Relaxed structures: Fm-3m TiC(100) on Fm-3m Cu(100)

5 cells of TiC(100) on 8 of Cu(100), with [031] along [001]; the film is strained by +4.4% and +4.4% in the plane and −1.8% along its normal. The learned potential PET-MAD placed the film on the substrate, for up to three pairs of terminations. DFT then relaxed up to 6 Å on each side of the interface, with the rest of the substrate held and the rest of the film rigid, and the same atoms of each slab alone.

The interface (30 C, 56 Cu and 30 Ti atoms), relaxed in r2SCAN+rVV10:
116
Lattice="5.0479 5.0479 0 -5.0479 5.0479 0 0 0 38.4" pbc="T T F"
Cu 0 2.523 7.606
Cu -2.524 5.047 7.606
Cu 0 5.047 7.606
Cu 2.524 5.047 7.606
Cu -2.524 7.571 7.606
Cu 0 7.571 7.606
Cu 2.524 7.571 7.606
Cu 0 10.095 7.606
Cu 1.261 1.261 9.324
Cu -1.263 3.784 9.324
Cu 1.261 3.784 9.324
Cu 3.785 3.785 9.324
Cu -1.263 6.308 9.324
Cu 1.261 6.308 9.324
Cu 3.785 6.308 9.324
Cu 1.261 8.832 9.324
Cu 0.001 0.001 11.101
Cu -2.523 2.525 11.101
Cu 0.001 2.525 11.101
Cu 2.525 2.525 11.101
Cu -2.523 5.049 11.101
Cu 0.001 5.049 11.101
Cu 2.525 5.049 11.101
Cu 0.001 7.573 11.101
Cu -1.262 1.262 12.855
Cu 1.262 1.262 12.855
Cu -3.786 3.786 12.855
Cu -1.262 3.786 12.855
Cu 1.262 3.786 12.855
Cu 3.786 3.786 12.855
Cu -1.262 6.31 12.855
Cu 1.262 6.31 12.855
Cu 0.001 0 14.573
Cu 0.028 2.546 14.605
Cu 2.524 2.525 14.635
Cu 0 5.048 14.573
Cu 2.546 5.02 14.606
Cu -2.546 5.077 14.605
Cu -0.028 7.55 14.605
Cu 2.524 7.571 14.633
Cu -1.16 1.223 16.293
Cu -1.225 3.886 16.291
Cu 1.22 6.21 16.294
Cu 1.163 8.873 16.293
Cu 1.265 1.31 16.461
Cu 1.308 3.786 16.461
Cu -1.308 6.314 16.461
Cu -1.262 8.79 16.462
Cu 2.522 7.568 17.702
Cu -0.162 2.671 18.171
Cu -2.658 4.888 18.171
Cu -5.037 5.053 18.22
Cu -0.003 5.051 18.219
Cu 2.674 5.204 18.175
Cu 0.154 7.434 18.175
Cu 2.519 2.529 18.301
C -0.462 3.537 20.064
C -3.53 4.609 20.064
C 3.511 5.518 20.07
C 0.448 6.592 20.07
Ti -2.533 2.541 20.22
C 2.516 2.539 20.247
Ti 0.557 1.517 20.31
Ti 1.494 4.5 20.31
Ti -1.509 5.63 20.309
Ti -0.574 8.609 20.31
C 0.492 1.52 22.311
C -2.532 2.541 22.254
Ti -0.522 3.55 22.325
Ti -3.542 4.55 22.325
C 1.496 4.564 22.312
C -1.512 5.563 22.311
Ti 3.526 5.578 22.325
Ti 0.506 6.579 22.325
C -0.508 8.608 22.311
Ti 2.516 2.54 22.364
Ti 0.491 1.532 24.448
Ti -2.532 2.54 24.445
C 2.516 2.54 24.432
C -0.518 3.546 24.411
C -3.538 4.555 24.411
Ti 1.507 4.565 24.448
Ti -1.523 5.564 24.448
C 3.522 5.574 24.411
C 0.502 6.582 24.411
Ti -0.507 8.597 24.448
C 0.498 1.529 26.561
C -2.53 2.539 26.561
Ti 2.515 2.542 26.555
Ti -0.514 3.551 26.555
Ti -3.542 4.561 26.555
C 1.508 4.558 26.561
C -1.521 5.568 26.561
Ti 3.525 5.57 26.555
Ti 0.496 6.58 26.555
C -0.511 8.596 26.561
Ti 0.498 1.532 28.67
Ti -2.531 2.542 28.67
C 2.513 2.539 28.681
C -0.515 3.549 28.681
C -3.544 4.558 28.681
Ti 1.508 4.561 28.67
Ti -1.521 5.571 28.67
C 3.523 5.568 28.681
C 0.494 6.577 28.681
Ti -0.512 8.6 28.67
Ti 2.516 2.541 30.716
Ti -0.513 3.551 30.716
Ti -3.542 4.561 30.716
Ti 3.525 5.57 30.716
Ti 0.497 6.58 30.716
C 0.496 1.53 30.803
C -2.532 2.539 30.803
C 1.506 4.559 30.803
C -1.523 5.568 30.803
C -0.513 8.597 30.803

The strained slab of Fm-3m TiC(100) alone (30 C and 30 Ti atoms), relaxed in r2SCAN+rVV10:
60
Lattice="5.0479 5.0479 0 -5.0479 5.0479 0 0 0 24" pbc="T T F"
C 2.516 2.54 6.699
C -0.513 3.55 6.699
C -3.542 4.559 6.699
C 3.525 5.569 6.699
C 0.496 6.578 6.699
Ti 0.497 1.531 6.782
Ti -2.532 2.541 6.782
Ti 1.507 4.56 6.782
Ti -1.522 5.569 6.782
Ti -0.512 8.598 6.782
C 0.497 1.531 8.808
C -2.532 2.54 8.808
Ti 2.516 2.541 8.822
Ti -0.512 3.55 8.822
Ti -3.541 4.56 8.822
C 1.507 4.559 8.808
C -1.522 5.569 8.808
Ti 3.526 5.57 8.822
Ti 0.497 6.579 8.822
C -0.512 8.598 8.808
Ti 0.498 1.531 10.94
Ti -2.531 2.541 10.94
C 2.517 2.54 10.929
C -0.512 3.55 10.929
C -3.541 4.559 10.929
Ti 1.507 4.56 10.94
Ti -1.521 5.57 10.94
C 3.526 5.569 10.929
C 0.497 6.578 10.929
Ti -0.512 8.598 10.94
C 0.499 1.529 13.068
C -2.529 2.539 13.068
Ti 2.516 2.541 13.061
Ti -0.513 3.551 13.061
Ti -3.541 4.561 13.061
C 1.509 4.558 13.068
C -1.52 5.567 13.068
Ti 3.526 5.57 13.061
Ti 0.497 6.58 13.061
C -0.51 8.596 13.068
Ti 0.499 1.532 15.177
Ti -2.53 2.542 15.177
C 2.515 2.539 15.187
C -0.514 3.549 15.187
C -3.543 4.558 15.187
Ti 1.509 4.561 15.177
Ti -1.52 5.571 15.177
C 3.524 5.568 15.187
C 0.496 6.577 15.187
Ti -0.51 8.599 15.177
Ti 2.517 2.541 17.222
Ti -0.512 3.551 17.222
Ti -3.54 4.56 17.222
Ti 3.526 5.57 17.222
Ti 0.498 6.579 17.222
C 0.498 1.53 17.31
C -2.531 2.539 17.31
C 1.507 4.558 17.31
C -1.522 5.568 17.31
C -0.512 8.597 17.31
